Relaxed structures: amorphous Ti62Bi38 oxide

A learned potential made each cell by melting and quenching, and DFT then relaxed it at 0 K.

A cell of the glass, with its volume free (Bi14O65Ti22), relaxed in r2SCAN+rVV10:
101
Lattice="11.0421 0 0 0 11.0421 0 0 0 11.0421" pbc="T T T"
O 1.763 8.41 0.041
Ti 5.711 9.972 0.48
O 3.544 6.796 0.837
O 3.695 10.177 0.795
O 0.944 6.047 0.907
O 7.914 7.529 0.941
O 7.449 10.166 1.024
O 4.292 3.625 1.054
Bi 5.832 6.661 1.098
O 8.022 2.344 1.223
O 5.556 1.005 1.275
O 10.069 10.429 1.251
Ti 6.261 2.91 1.356
Ti 3.08 8.568 1.489
Ti 9.44 1.15 1.588
O 10.981 2.024 1.722
O 10.457 7.904 1.69
Ti 8.8 8.975 1.738
O 6.827 4.545 2.121
O 5.045 8.597 2.122
O 2.776 1.754 2.458
Bi 2.516 4.136 2.472
Ti 4.517 1.211 2.733
Ti 0.251 6.55 2.697
O 10.27 5.109 2.81
Bi 1.09 0.48 2.908
O 2.208 8.956 3.022
O 5.499 2.692 3.231
O 9.318 0.81 3.398
O 4.123 5.103 3.445
O 1.906 6.373 3.525
O 8.38 8.806 3.473
Ti 5.774 4.67 3.703
O 4.508 10.849 3.827
Bi 8.87 4.091 3.954
O 6.321 6.495 4.13
Bi 5.693 8.833 4.236
O 0.002 7.671 4.26
O 10.528 2.726 4.429
O 2.291 3.559 4.61
Ti 1.895 7.908 4.687
O 1.456 0.984 4.995
O 7.539 1.335 5.18
Ti 9.373 1.297 5.212
O 3.743 8.244 5.187
O 8.681 5.724 5.417
Bi 9.349 8.351 5.425
O 6.187 4.303 5.457
Ti 0.932 2.985 5.623
O 9.84 10.608 5.698
O 1.29 9.39 5.861
Bi 3.4 10.905 5.899
Ti 6.781 6.174 5.978
O 4.604 1.808 6.243
O 0.046 4.672 6.172
O 7.153 7.985 6.233
O 8.871 3.155 6.271
O 5.671 10.505 6.271
Bi 4.033 3.88 6.467
O 1.975 6.785 6.526
Ti 6.448 1.241 6.593
O 10.902 1.625 6.833
O 5.075 6.411 6.785
Ti 0.381 10.779 6.798
Ti 9.293 4.631 7.055
O 2.054 3.23 7.231
Ti 3.635 7.41 7.209
O 10.097 6.784 7.395
Ti 0.557 5.978 7.596
O 7.544 5.372 7.684
O 3.952 9.147 7.73
O 7.528 0.132 7.808
O 2.021 0.4 7.752
O 6.627 2.532 7.924
Bi 6.201 9.399 8.017
O 10.742 10.301 8.392
O 10.691 4.383 8.541
O 4.737 4.143 8.635
Bi 1.133 2.13 8.781
Ti 6.626 4.295 8.969
O 3.512 6.775 8.953
O 0.933 6.652 9.359
O 8.356 3.537 9.46
Bi 7.45 1.357 9.673
Bi 3.037 10.525 9.702
O 3.255 1.764 9.778
Bi 8.065 7.336 9.801
O 5.539 10.779 9.808
Ti 4.027 3.326 10.248
O 6.634 5.691 10.2
O 2.528 4.447 10.25
Ti 10.554 10.563 10.277
O 9.63 1.083 10.391
Ti 2.523 6.29 10.367
O 9.865 8.744 10.35
O 5.999 3.057 10.505
O 9.644 6.14 10.547
O 1.147 0.159 10.561
Bi 10.051 4.095 10.595
O 5.823 8.351 10.645
Ti 0.075 7.459 10.975

A cell of the glass, with its volume free (Bi14O67Ti23), relaxed in r2SCAN+rVV10:
104
Lattice="11.0487 0 0 0 11.0487 0 0 0 11.0487" pbc="T T T"
Bi 7.031 3.713 0.105
Ti 9.613 6.007 0.129
Bi 2.037 4.49 0.185
O 6.376 1.475 0.298
O 0.428 2.833 0.32
O 9.263 9.803 0.446
Bi 1.323 0.715 0.749
O 2.213 6.542 0.825
O 3.775 2.242 0.897
Ti 7.936 8.738 0.94
O 4.666 7.401 1.012
Ti 1.108 7.869 1.06
O 2.024 9.421 1.209
Ti 9.864 2.742 1.315
O 9.347 4.647 1.314
O 7.3 6.749 1.49
O 10.315 7.295 1.507
O 10.317 0.89 1.607
O 5.125 4.667 1.567
Bi 4.229 9.445 1.732
O 6.667 10.18 1.768
Ti 6.944 1.036 2.067
O 8.1 2.478 2.099
Ti 4.249 3.326 2.368
O 2.409 3.919 2.437
Ti 5.805 6.528 2.434
O 5.566 1.891 2.848
O 8.433 8.687 2.911
O 1.469 1.35 3.144
O 10.549 3.099 3.212
O 5.722 8.205 3.233
O 1.131 7.454 3.294
Ti 10.049 7.876 3.316
O 10.996 9.672 3.25
O 7.906 0.221 3.635
Bi 10.281 0.637 3.71
Ti 1.289 3.076 3.715
O 2.965 9.455 3.71
Ti 6.936 9.636 3.708
Bi 8.379 4.489 3.824
O 3.871 6.207 3.787
O 6.337 5.43 3.899
O 9.553 6.354 4.175
O 5.299 10.678 4.23
O 4.319 3.464 4.282
Ti 1.303 9.066 4.448
O 1.005 4.951 4.586
Ti 2.216 6.332 4.554
O 8.079 2.625 5.048
Bi 5.706 1.883 5.209
Ti 4.767 5.157 5.166
Ti 3.777 10.359 5.167
O 10.306 8.339 5.279
O 7.231 8.989 5.425
O 1.504 2.695 5.576
O 1.607 10.507 5.563
O 1.894 7.77 5.732
O 8.411 5.215 5.991
O 3.109 5.324 6.047
O 3.749 0.945 6.077
Ti 9.534 6.744 6.141
O 4.353 8.971 6.162
O 5.665 3.854 6.384
O 5.662 6.436 6.415
Ti 0.819 4.343 6.463
Ti 5.956 8.222 6.494
O 10.326 0.838 6.559
Ti 8.919 2.131 6.551
Bi 9.206 9.906 6.715
O 10.328 3.473 6.755
O 7.682 0.696 6.92
O 10.98 6.093 6.942
Bi 1.629 0.975 7.07
O 8.26 7.477 7.436
Bi 7.105 4.973 7.668
O 10.929 9.235 7.993
O 8.201 2.9 8.116
O 1.55 4.07 8.103
Bi 1.647 8.078 8.067
O 2.728 10.069 8.139
Bi 3.756 3.807 8.163
O 6.008 9.009 8.15
O 5.332 0.502 8.746
O 8.6 9.84 8.876
Ti 4.337 9.959 9.001
Bi 7.45 0.812 9.121
Ti 7.434 8.112 9.218
Bi 10.205 3.578 9.256
O 3.073 2.086 9.352
O 6.242 6.607 9.502
O 3.825 8.162 9.483
O 5.565 3.107 9.573
O 3.678 5.339 9.716
O 8.654 5.035 9.77
Ti 10.324 9.605 9.902
O 0.142 0.09 10.025
Ti 4.614 6.803 10.302
O 0.536 8.284 10.336
Ti 4.517 1.571 10.351
O 0.109 5.412 10.446
O 8.764 7.604 10.417
O 6.676 9.034 10.621
O 8.913 2.489 10.711
O 4.01 10.731 10.679

A cell of the glass, with its volume free (Bi14O67Ti23), relaxed in r2SCAN+rVV10:
104
Lattice="11.1957 0 0 0 11.1957 0 0 0 11.1957" pbc="T T T"
O 10.342 7.582 0.124
Ti 6.295 2.056 0.449
O 2.254 10.917 0.385
Bi 6.587 5.851 0.495
O 7.242 7.97 0.548
O 2.345 2.519 0.6
O 1.825 7.948 0.708
O 4.769 0.811 0.785
Bi 6.511 10.04 0.959
O 0.893 5.607 1.167
O 7.403 0.929 1.324
Ti 9.006 7.95 1.317
O 8.719 9.921 1.302
Ti 3.119 1.089 1.437
O 5.727 3.223 1.676
O 4.707 6.802 1.701
Bi 11.183 3.774 1.846
O 3.235 4.605 1.776
Ti 2.925 6.609 1.778
O 8.302 6.284 1.99
Bi 1.278 9.577 2.434
Ti 8.975 0.163 2.667
O 9.439 2.037 2.854
O 3.063 8.273 3.022
O 2.632 11.185 2.96
O 3.65 2.28 3.085
O 9.553 8.047 3.071
O 10.545 10.732 3.238
O 9.934 4.736 3.307
Ti 5.681 3.059 3.502
O 7.305 3.843 3.601
Ti 3.039 4.176 3.559
Bi 5.475 8.09 3.571
O 1.228 3.452 3.696
O 2.408 5.978 3.682
Ti 8.871 6.316 3.789
O 7.888 10.658 3.893
Ti 8.919 3.255 4.157
O 4.747 4.44 4.198
O 0.951 8.676 4.361
O 5.637 1.48 4.534
O 7.177 6.915 4.467
Bi 3.445 0.836 4.815
Ti 2.468 7.544 4.844
O 5.291 9.788 5.046
O 10.1 7.017 5.13
Bi 10.208 9.162 5.087
O 4.379 7.287 5.197
O 1.132 1.008 5.426
O 8.167 2.018 5.364
Ti 0.951 2.774 5.434
O 8.614 4.959 5.466
O 2.906 3.086 5.614
O 10.346 3.159 5.6
Bi 6.876 0.118 5.677
O 2.823 9.093 6.142
Bi 6.733 5.825 6.379
O 1.617 6.829 6.354
Ti 4.689 8.847 6.659
Bi 10.249 5.658 6.762
Ti 9.12 2.281 6.956
O 9.904 0.776 7.148
O 0.225 9.121 7.116
O 6.25 7.896 7.167
O 1.085 3.318 7.309
O 8.506 6.705 7.437
Bi 0.815 0.146 7.646
Ti 3.05 3.046 7.567
Ti 1.79 8.233 7.561
O 5.08 10.358 7.602
O 4.842 3.545 7.679
O 3.103 1.317 7.781
O 7.43 1.814 7.842
O 8.013 10.087 7.879
O 3.729 7.664 8.006
O 9.831 3.6 8.225
O 7.359 4.391 8.409
O 2.311 9.971 8.722
Ti 6.167 3.125 8.833
Bi 7.589 8.125 8.865
Ti 7.607 0.245 9.004
Ti 0.423 3.542 9.158
O 0.575 1.609 9.402
O 2.391 3.72 9.354
O 1.505 7.704 9.429
Bi 4.244 11.055 9.434
O 0.201 5.363 9.551
O 6.032 1.4 9.746
Ti 8.783 4.174 9.844
O 5.709 6.801 9.811
Ti 3.986 7.309 9.776
O 8.972 0.668 10.003
O 6.539 10.159 10.059
O 0.113 10.09 10.243
O 4.901 3.642 10.412
O 8.476 5.784 10.438
O 3.92 8.968 10.489
Ti 1.77 9.408 10.454
O 7.478 3.248 10.706
O 10.353 3.331 10.717
O 3.116 5.945 10.841
Ti 0.623 6.639 10.849
Bi 10.761 0.806 11.045
Ti 3.282 4.032 11.006

A cell of the glass, with its volume free (Bi14O65Ti22), relaxed in r2SCAN+rVV10:
101
Lattice="11.0055 0 0 0 11.0055 0 0 0 11.0055" pbc="T T T"
Ti 0.459 2.204 0.012
O 3.205 9.683 0.016
Bi 6.321 3.022 0.144
O 1.129 3.877 0.1
O 6.571 9.746 0.085
Ti 3.439 0.5 0.245
Ti 0.382 10.122 0.243
O 8.73 4.528 0.725
Bi 0.735 5.908 0.702
O 1.496 0.658 0.826
O 7.28 6.964 0.789
O 9.726 10.084 0.869
O 4.831 1.652 1.023
O 2.718 7.171 0.976
Bi 4.624 5.86 1.327
O 10.445 2.034 1.458
Ti 6.734 8.576 1.488
Bi 8.745 0.728 1.787
Ti 2.912 8.91 1.846
O 1.129 9.311 1.819
Ti 8.076 5.686 1.925
O 4.992 8.401 1.95
O 6.389 4.495 2.008
O 3.621 10.845 2.134
O 9.738 6.436 2.411
O 3.488 4.602 2.65
O 7.624 9.717 2.682
Ti 4.707 1.159 2.936
O 6.454 2.068 3.129
O 0.903 4.822 3.058
O 7.177 7.139 3.345
O 9.923 0.201 3.527
Bi 1.221 0.455 3.487
O 3.385 2.135 3.597
O 2.99 8.949 3.703
Bi 9.426 8.978 3.712
Ti 2.375 3.81 3.77
Ti 6.599 3.772 3.824
O 8.194 4.604 3.787
Ti 10.73 5.931 3.916
O 0.654 7.401 4.184
O 0.915 2.44 4.313
O 5.36 0.075 4.355
Bi 5.131 8.755 4.36
O 5.734 5.167 4.708
Ti 7.338 6.334 4.976
O 3.819 7.006 5.045
O 9.206 6.829 5.068
O 1.008 10.434 5.436
Bi 10.195 2.68 5.548
O 2.869 4.407 5.457
O 10.72 4.773 5.525
Bi 7.021 0.737 5.588
O 8.54 9.515 5.6
O 6.505 2.895 5.744
Bi 1.964 8.37 5.657
Ti 4.218 5.579 5.97
O 4.061 9.469 6.076
O 6.491 7.45 6.153
O 7.994 5.091 6.511
Ti 9.675 5.978 6.745
O 0.438 6.762 7.122
O 0.355 2.441 7.239
O 3.405 1.079 7.3
Ti 9.141 9.446 7.322
O 6.068 0.182 7.385
Ti 6.996 3.718 7.406
O 5.593 5.132 7.378
O 9.51 0.282 7.457
Bi 0.995 0.188 7.613
Bi 1.381 4.707 7.647
O 3.375 6.068 7.611
Ti 4.282 10.334 7.572
O 8.343 2.563 7.717
O 9.088 7.423 7.834
O 10.883 9.133 7.777
O 10.086 4.869 8.204
O 2.629 9.693 8.188
Bi 6.712 7.348 8.387
O 3.16 3.719 8.606
O 7.763 9.411 8.59
Ti 3.907 2.007 8.736
O 5.202 9.04 8.709
O 5.609 3.02 8.769
Ti 9.246 1.438 8.946
Ti 4.557 4.903 8.924
Ti 10.882 7.416 8.925
O 7.489 4.758 9.239
O 1.328 6.248 9.481
Ti 6.499 10.525 9.463
O 4.783 0.478 9.648
Bi 3.107 7.979 9.56
O 10.844 0.585 9.841
O 4.888 6.51 9.806
O 7.769 0.888 9.861
O 9.87 2.905 9.941
Ti 9.156 4.716 9.861
O 2.582 1.628 9.971
O 0.617 8.652 10.165
O 9.877 6.46 10.254
O 4.629 4.236 10.822

A cell of the glass, with its volume free (Bi14O67Ti23), relaxed in r2SCAN+rVV10:
104
Lattice="11.2398 0 0 0 11.2398 0 0 0 11.2398" pbc="T T T"
O 6.352 8.801 0.685
O 2.264 0.488 0.77
O 6.582 3.678 0.814
O 3.982 2.742 0.918
O 8.777 7.053 0.936
O 10.962 8.713 0.921
O 10.752 0.285 0.962
Ti 4.069 0.935 0.98
O 5.961 0.787 1.08
Ti 0.723 1.605 1.084
O 3.83 5.862 1.146
O 10.702 3.072 1.283
O 1.648 4.517 1.445
Ti 4.923 7.558 1.437
Ti 4.953 4.293 1.455
Ti 2.391 9.866 1.467
Bi 8.439 2.641 1.706
Ti 2.044 6.275 1.794
O 8.732 9.98 1.817
O 6.136 6.245 1.895
O 2.969 8.164 1.883
O 3.983 10.619 2.167
O 0.199 6.387 2.392
Ti 9.845 7.199 2.365
Ti 10.502 10.268 2.379
Bi 6.724 10.495 2.765
O 1.186 1.733 2.878
O 1.247 10.19 2.856
O 7.811 1.102 3.203
O 4.823 4.141 3.195
O 5.229 8.206 3.189
O 8.676 6.238 3.424
Bi 0.474 3.75 3.475
Ti 6.838 6.975 3.503
O 10.246 8.614 3.614
O 2.546 6.152 3.664
O 10.433 0.063 3.837
O 9.487 3.255 3.879
O 7.629 8.69 3.958
Ti 1.125 0.344 4.437
Bi 3.864 9.57 4.371
O 2.554 3.58 4.829
O 6.289 6.019 4.81
O 2.944 0.728 4.887
Bi 4.085 5.156 4.931
Bi 0.921 7.281 4.9
O 5.639 10.6 4.856
Bi 8.843 1.472 5.109
O 11.005 5.546 5.172
Ti 9.047 8.829 5.161
Bi 8.911 5.077 5.417
O 0.663 1.817 5.495
O 1.127 10.275 5.73
O 7.01 2.501 5.772
Ti 2.805 2.254 5.971
O 8.427 10.304 5.973
O 8.516 7.362 6.056
O 4.49 8.461 6.158
O 2.303 6.813 6.45
O 9.862 3.2 6.646
O 10.713 8.541 6.687
O 4.356 2.759 6.832
Bi 6.319 9.885 6.805
Ti 0.015 2.229 7.294
Ti 6.213 2.269 7.323
O 10.835 0.414 7.526
O 5.772 0.529 7.502
Ti 3.351 7.861 7.467
Ti 0.452 9.905 7.479
O 1.748 2.849 7.567
O 9.357 5.381 7.794
O 2.06 9.058 8.14
O 8.134 1.778 8.221
O 6.917 4.017 8.168
Bi 9.265 7.437 8.222
Ti 8.797 3.683 8.419
O 2.322 0.417 8.604
O 3.924 6.592 8.602
O 4.548 9.339 8.672
O 10.466 2.661 9.059
O 10.997 9.545 9.267
Bi 2.993 2.558 9.374
O 7.033 7.666 9.412
Ti 3.092 10.328 9.423
Bi 9.537 0.703 9.461
O 5.826 2.306 9.669
O 2.359 4.653 9.785
O 10.749 6.976 9.823
O 6.905 10.374 9.827
Ti 5.789 8.725 10.005
Ti 6.55 3.965 10.098
O 8.441 4.084 10.176
Ti 3.503 6.047 10.271
O 5.04 4.937 10.424
O 4.354 0.172 10.489
Ti 6.42 0.757 10.533
Ti 0.505 8.293 10.54
O 1.257 2.447 10.686
Bi 0.39 4.477 10.844
O 4.392 7.769 10.847
O 2.115 9.498 10.819
O 8.122 1.316 11.092
O 1.766 6.798 11.129
Bi 8.53 8.879 11.205

A cell of the glass, with its volume free (Bi14O67Ti23), relaxed in r2SCAN+rVV10:
104
Lattice="11.1753 0 0 0 11.1753 0 0 0 11.1753" pbc="T T T"
Ti 0.76 1.11 0.011
Ti 6.205 8.61 0.112
Bi 9.485 8.813 0.234
O 2.316 0.085 0.537
Bi 2.372 5.417 0.527
O 7.677 9.94 0.646
O 8.224 2.343 0.813
O 7.674 5.288 0.926
Ti 5.627 5.472 0.968
O 5.433 0.4 1.089
O 5.606 3.547 1.353
Ti 3.685 0.312 1.693
O 5.588 8.746 1.825
O 0.365 1.426 1.897
O 3.986 5.849 1.892
O 8.835 7.723 2.041
Bi 1.926 8.574 2.01
O 0.02 9.642 2.029
O 1.02 6.568 2.101
O 1.592 4 2.175
O 9.831 4.961 2.294
O 3.393 1.886 2.516
Ti 8.255 6.142 2.523
Bi 6.9 10.556 2.619
O 9.145 0.294 2.701
O 6.354 6.243 2.71
Bi 8.596 2.438 3.011
O 3.581 10.209 2.966
Ti 10.897 11.129 3.002
Ti 0.315 5.057 3.099
O 6.592 1.632 3.21
Ti 1.508 2.421 3.243
Bi 5.116 3.159 3.521
Bi 4.878 7.503 3.576
O 1.322 0.601 4.029
O 0.073 3.307 4.007
O 7.238 4.103 3.996
O 1.523 8.662 4.245
O 8.641 6.344 4.46
O 6.277 8.888 4.473
O 2.635 3.186 4.586
Bi 10.554 8.017 4.606
O 0.413 5.927 4.742
O 10.449 10.306 4.722
Bi 2.619 10.359 5.081
O 7.658 11.104 5.128
Ti 7.403 5.328 5.285
O 5.821 6.241 5.462
O 9.585 1.677 5.581
O 4.974 2.599 5.842
Ti 9.352 11.121 5.915
O 3.738 7.686 5.98
Ti 6.802 9.737 5.95
Ti 3.015 3.057 6.286
Bi 10.377 3.58 6.348
Bi 1.747 6.441 6.625
O 11.137 8.135 6.64
O 8.472 9.283 6.623
O 7.981 4.354 6.731
O 3.385 4.767 6.846
O 5.53 10.876 6.751
O 3.231 1.237 6.984
O 1.243 2.956 7.007
Ti 4.991 6.989 7.039
O 1.407 10.563 6.966
Ti 5.293 1.514 7.291
O 6.167 8.378 7.534
O 7.04 1.949 7.722
O 10.122 11.059 7.697
O 0.063 5.34 7.787
O 8.74 6.78 7.905
O 5.768 5.447 8.039
Ti 0.294 9.5 8.026
Ti 6.816 3.853 8.109
O 3.599 9.538 8.078
Ti 2.702 0.04 8.347
Ti 8.097 8.397 8.388
O 10.226 2.779 8.468
O 4.953 3.134 8.479
O 3.684 6.8 8.549
Ti 10.462 6.763 8.648
O 1.172 7.656 8.615
Ti 5.435 10.087 8.662
Ti 4.074 4.778 8.856
O 7.23 10.307 8.905
O 4.582 0.534 8.986
Ti 0.971 3.034 8.962
O 9.931 8.774 8.959
Bi 9.029 0.995 9.155
O 2.274 4.275 9.232
O 1.7 1.363 9.343
Ti 2.788 8.285 9.403
O 1.533 9.917 9.389
O 7.585 3.839 9.698
O 7.792 8.028 10.192
O 4.844 9.209 10.21
O 10.223 6.311 10.347
O 10.499 0.208 10.638
O 4.415 4.835 10.634
O 0.398 2.895 10.785
Bi 6.255 2.143 11.121
Bi 9.289 4.31 11.078
O 5.771 6.881 11.077
O 2.545 7.635 11.055
